Relaxed structures: R32 Ni3S2(10-11) on P-62m CaP(10-10)

8 cells of Ni3S2(10-11) on 3 of CaP(10-10), with [1-210] along [0001]; the film is strained by +0.8% and +0.1% in the plane and −0.3% along its normal. The learned potential PET-MAD placed the film on the substrate, for up to three pairs of terminations. DFT then relaxed up to 6 Å on each side of the interface, with the rest of the substrate held and the rest of the film rigid, and the same atoms of each slab alone.

The interface (72 Ca, 72 Ni, 72 P and 48 S atoms), relaxed in r2SCAN+rVV10:
264
Lattice="5.7042 0 0 0 22.8779 0 0 0 50.4" pbc="T T F"
Ca 2.852 5.466 7.011
P 1.105 7.566 7.045
P 4.591 7.575 7.044
Ca 2.852 13.092 7.011
P 1.105 15.192 7.045
P 4.591 15.201 7.044
Ca 2.852 20.718 7.011
P 1.105 22.818 7.045
P 4.591 22.827 7.044
Ca 0.001 2.434 7.286
Ca 0.001 10.06 7.286
Ca 0.001 17.686 7.286
P 1.726 3.79 9.131
P 3.979 3.786 9.128
P 1.726 11.416 9.131
P 3.979 11.412 9.128
P 1.726 19.042 9.131
P 3.979 19.038 9.128
Ca 2.852 1.046 9.178
Ca 5.702 6.144 9.247
Ca 2.852 8.672 9.178
Ca 5.702 13.77 9.247
Ca 2.852 16.298 9.178
Ca 5.702 21.396 9.247
Ca 0 2.622 11.241
Ca 0 10.248 11.241
Ca 0 17.874 11.241
P 1.147 0 11.391
P 4.557 0 11.391
P 1.147 7.626 11.391
P 4.557 7.626 11.391
P 1.147 15.252 11.391
P 4.557 15.252 11.391
Ca 2.852 5.176 11.55
Ca 2.852 12.802 11.55
Ca 2.852 20.428 11.55
Ca 2.852 1.363 13.433
Ca 2.852 8.989 13.433
Ca 2.852 16.615 13.433
P 1.147 3.813 13.592
P 4.557 3.813 13.592
P 1.147 11.439 13.592
P 4.557 11.439 13.592
P 1.147 19.065 13.592
P 4.557 19.065 13.592
Ca 0 6.451 13.759
Ca 0 14.077 13.759
Ca 0 21.703 13.759
P 1.734 0 15.794
P 3.97 0 15.794
Ca 0 2.349 15.794
Ca 2.852 4.9 15.794
P 1.734 7.626 15.794
P 3.97 7.626 15.794
Ca 0 9.975 15.794
Ca 2.852 12.526 15.794
P 1.734 15.252 15.794
P 3.97 15.252 15.794
Ca 0 17.601 15.794
Ca 2.852 20.152 15.794
Ca 0 6.451 17.828
Ca 0 14.077 17.828
Ca 0 21.703 17.828
P 1.147 3.813 17.995
P 4.557 3.813 17.995
P 1.147 11.439 17.995
P 4.557 11.439 17.995
P 1.147 19.065 17.995
P 4.557 19.065 17.995
Ca 2.852 1.363 18.155
Ca 2.852 8.989 18.155
Ca 2.852 16.615 18.155
Ca 2.852 5.176 20.037
Ca 2.852 12.802 20.037
Ca 2.852 20.428 20.037
P 1.147 0 20.197
P 4.557 0 20.197
P 1.147 7.626 20.197
P 4.557 7.626 20.197
P 1.147 15.252 20.197
P 4.557 15.252 20.197
Ca 0 2.638 20.363
Ca 0 10.264 20.363
Ca 0 17.89 20.363
Ca 2.852 1.087 22.398
P 1.734 3.813 22.398
P 3.97 3.813 22.398
Ca 0 6.162 22.398
Ca 2.852 8.713 22.398
P 1.734 11.439 22.398
P 3.97 11.439 22.398
Ca 0 13.788 22.398
Ca 2.852 16.339 22.398
P 1.734 19.065 22.398
P 3.97 19.065 22.398
Ca 0 21.414 22.398
Ca 0 2.638 24.433
Ca 0 10.264 24.433
Ca 0 17.89 24.433
P 1.147 0 24.599
P 4.557 0 24.599
P 1.147 7.626 24.599
P 4.557 7.626 24.599
P 1.147 15.252 24.599
P 4.557 15.252 24.599
Ca 2.852 5.176 24.759
Ca 2.852 12.802 24.759
Ca 2.852 20.428 24.759
Ca 2.903 1.357 26.644
Ca 2.858 8.997 26.636
Ca 2.793 16.609 26.617
P 1.188 3.824 26.737
P 4.594 3.814 26.733
P 1.146 19.063 26.74
P 4.548 19.099 26.73
P 4.525 11.431 26.828
P 1.133 11.452 26.815
Ca 0.033 6.44 26.959
Ca 5.633 14.047 26.985
Ca 0.049 21.707 27.015
Ca 0.114 2.274 28.834
Ca 5.56 17.555 28.825
Ca 2.93 4.928 28.911
Ca 2.904 20.264 28.907
P 1.781 7.611 28.976
P 4.019 7.63 28.979
Ca 0.016 9.929 28.973
P 1.574 15.224 29.025
P 3.811 15.263 29.015
P 4.078 0.004 29.058
P 1.84 0.06 29.082
Ca 2.768 12.49 29.155
P 0.905 19.398 30.6
P 4.769 3.823 30.788
P 1.221 3.912 31
Ca 0.06 6.394 30.996
Ca 2.566 16.973 31.093
P 4.468 19.032 31.122
P 4.718 11.596 31.182
Ca 5.507 14.333 31.179
Ca 2.967 1.63 31.308
P 1.144 11.122 31.272
Ca 0.075 21.936 31.326
Ca 2.999 8.831 31.373
Ni 2.479 19.703 32.104
Ni 1.646 4.007 33.208
S 0.839 7.82 33.297
Ni 1.437 10.043 33.316
Ni 4.574 12.467 33.307
Ni 4.454 18.441 33.255
S 3.776 22.063 33.289
S 0.93 1.922 33.393
S 3.747 4.944 33.35
S 3.796 16.196 33.375
Ni 4.654 1.163 33.514
Ni 4.517 6.955 33.468
S 3.61 10.539 33.548
S 0.988 13.475 33.475
Ni 1.741 15.486 33.505
S 0.913 19.129 33.527
Ni 2.327 0.481 34.336
Ni 2.246 6.275 34.282
Ni 5.194 20.602 34.323
Ni 5.112 3.398 34.362
Ni 5.058 9.131 34.368
Ni 5.172 14.788 34.351
Ni 2.305 17.684 34.358
Ni 2.282 12.011 34.479
S 0.885 4.804 35.312
S 3.733 1.966 35.384
Ni 1.609 2.656 35.386
Ni 4.42 5.499 35.447
S 3.65 7.668 35.394
Ni 1.541 8.427 35.37
S 0.831 10.561 35.424
S 3.788 13.379 35.393
S 0.888 16.271 35.398
Ni 4.472 16.984 35.376
S 3.771 19.127 35.358
Ni 1.647 19.857 35.42
S 0.903 21.964 35.388
Ni 4.439 11.232 35.49
Ni 1.625 14.107 35.525
Ni 4.471 22.639 35.483
Ni 4.432 1.306 37.384
S 0.856 2.023 37.413
Ni 1.582 4.156 37.36
S 3.701 4.87 37.428
Ni 4.418 7.025 37.384
S 0.839 7.725 37.407
Ni 1.576 9.863 37.385
Ni 4.441 12.734 37.411
Ni 1.591 15.622 37.403
S 3.715 16.323 37.41
Ni 4.441 18.453 37.374
S 0.86 19.187 37.429
Ni 1.584 21.321 37.395
S 3.702 22.025 37.442
S 3.689 10.578 37.453
S 0.853 13.451 37.456
Ni 2.262 0.581 38.41
Ni 5.114 3.441 38.41
Ni 2.262 6.3 38.41
Ni 5.114 9.16 38.41
Ni 2.262 12.02 38.41
Ni 5.114 14.88 38.41
Ni 2.262 17.739 38.41
Ni 5.114 20.599 38.41
S 3.696 2.023 39.381
Ni 1.577 2.73 39.429
S 0.844 4.883 39.381
Ni 4.429 5.59 39.429
S 3.696 7.743 39.381
Ni 1.577 8.45 39.429
S 0.844 10.603 39.381
Ni 4.429 11.309 39.429
S 3.696 13.462 39.381
Ni 1.577 14.169 39.429
S 0.844 16.322 39.381
Ni 4.429 17.029 39.429
S 3.696 19.182 39.381
Ni 1.577 19.889 39.429
S 0.844 22.042 39.381
Ni 4.429 22.748 39.429
Ni 4.424 1.398 41.352
S 0.863 2.073 41.425
Ni 1.572 4.258 41.352
S 3.715 4.933 41.425
Ni 4.424 7.118 41.352
S 0.863 7.792 41.425
Ni 1.572 9.978 41.352
S 3.715 10.652 41.425
Ni 4.424 12.837 41.352
S 0.863 13.512 41.425
Ni 1.572 15.697 41.352
S 3.715 16.372 41.425
Ni 4.424 18.557 41.352
S 0.863 19.231 41.425
Ni 1.572 21.416 41.352
S 3.715 22.091 41.425
Ni 2.287 0.621 42.447
Ni 5.139 3.48 42.447
Ni 2.287 6.34 42.447
Ni 5.139 9.2 42.447
Ni 2.287 12.06 42.447
Ni 5.139 14.919 42.447
Ni 2.287 17.779 42.447
Ni 5.139 20.639 42.447
Ni 1.73 2.836 43.309
Ni 4.582 5.696 43.309
Ni 1.73 8.556 43.309
Ni 4.582 11.415 43.309
Ni 1.73 14.275 43.309
Ni 4.582 17.135 43.309
Ni 1.73 19.994 43.309
Ni 4.582 22.854 43.309
S 3.737 2.001 43.424
S 0.885 4.861 43.424
S 3.737 7.721 43.424
S 0.885 10.581 43.424
S 3.737 13.44 43.424
S 0.885 16.3 43.424
S 3.737 19.16 43.424
S 0.885 22.019 43.424

The strained slab of R32 Ni3S2(10-11) alone (72 Ni and 48 S atoms), relaxed in r2SCAN+rVV10:
120
Lattice="5.7042 0 0 0 22.8779 0 0 0 23.04" pbc="T T F"
S 0.907 2.047 6.486
S 3.759 4.907 6.486
S 0.907 7.766 6.486
S 3.759 10.626 6.486
S 0.907 13.486 6.486
S 3.759 16.346 6.486
S 0.907 19.205 6.486
S 3.759 22.065 6.486
Ni 4.596 1.214 6.623
Ni 1.744 4.073 6.623
Ni 4.596 6.933 6.623
Ni 1.744 9.793 6.623
Ni 4.596 12.652 6.623
Ni 1.744 15.512 6.623
Ni 4.596 18.372 6.623
Ni 1.744 21.232 6.623
Ni 2.3 0.568 7.485
Ni 5.152 3.428 7.485
Ni 2.3 6.288 7.485
Ni 5.152 9.147 7.485
Ni 2.3 12.007 7.485
Ni 5.152 14.867 7.485
Ni 2.3 17.727 7.485
Ni 5.152 20.586 7.485
S 3.726 1.983 8.496
S 0.874 4.843 8.496
S 3.726 7.703 8.496
S 0.874 10.562 8.496
S 3.726 13.422 8.496
S 0.874 16.282 8.496
S 3.726 19.142 8.496
S 0.874 22.001 8.496
Ni 1.594 2.657 8.576
Ni 4.446 5.516 8.576
Ni 1.594 8.376 8.576
Ni 4.446 11.236 8.576
Ni 1.594 14.095 8.576
Ni 4.446 16.955 8.576
Ni 1.594 19.815 8.576
Ni 4.446 22.675 8.576
Ni 4.447 1.321 10.498
S 0.861 2.029 10.548
Ni 1.595 4.181 10.498
S 3.713 4.888 10.548
Ni 4.447 7.04 10.498
S 0.861 7.748 10.548
Ni 1.595 9.9 10.498
S 3.713 10.608 10.548
Ni 4.447 12.76 10.498
S 0.861 13.468 10.548
Ni 1.595 15.62 10.498
S 3.713 16.327 10.548
Ni 4.447 18.479 10.498
S 0.861 19.187 10.548
Ni 1.595 21.339 10.498
S 3.713 22.047 10.548
Ni 2.277 0.602 11.523
Ni 5.129 3.461 11.523
Ni 2.277 6.321 11.523
Ni 5.129 9.181 11.523
Ni 2.277 12.041 11.523
Ni 5.129 14.9 11.523
Ni 2.277 17.76 11.523
Ni 5.129 20.62 11.523
S 3.711 2.044 12.494
Ni 1.592 2.751 12.542
S 0.859 4.904 12.494
Ni 4.444 5.611 12.542
S 3.711 7.764 12.494
Ni 1.592 8.47 12.542
S 0.859 10.623 12.494
Ni 4.444 11.33 12.542
S 3.711 13.483 12.494
Ni 1.592 14.19 12.542
S 0.859 16.343 12.494
Ni 4.444 17.049 12.542
S 3.711 19.203 12.494
Ni 1.592 19.909 12.542
S 0.859 22.062 12.494
Ni 4.444 22.769 12.542
Ni 4.438 1.419 14.466
S 0.878 2.094 14.539
Ni 1.586 4.279 14.466
S 3.73 4.954 14.539
Ni 4.438 7.138 14.466
S 0.878 7.813 14.539
Ni 1.586 9.998 14.466
S 3.73 10.673 14.539
Ni 4.438 12.858 14.466
S 0.878 13.533 14.539
Ni 1.586 15.718 14.466
S 3.73 16.392 14.539
Ni 4.438 18.577 14.466
S 0.878 19.252 14.539
Ni 1.586 21.437 14.466
S 3.73 22.112 14.539
Ni 2.302 0.641 15.561
Ni 5.154 3.501 15.561
Ni 2.302 6.361 15.561
Ni 5.154 9.221 15.561
Ni 2.302 12.08 15.561
Ni 5.154 14.94 15.561
Ni 2.302 17.8 15.561
Ni 5.154 20.659 15.561
Ni 1.744 2.857 16.422
Ni 4.596 5.716 16.422
Ni 1.744 8.576 16.422
Ni 4.596 11.436 16.422
Ni 1.744 14.296 16.422
Ni 4.596 17.155 16.422
Ni 1.744 20.015 16.422
Ni 4.596 22.875 16.422
S 3.752 2.022 16.538
S 0.9 4.882 16.538
S 3.752 7.742 16.538
S 0.9 10.601 16.538
S 3.752 13.461 16.538
S 0.9 16.321 16.538
S 3.752 19.18 16.538
S 0.9 22.04 16.538
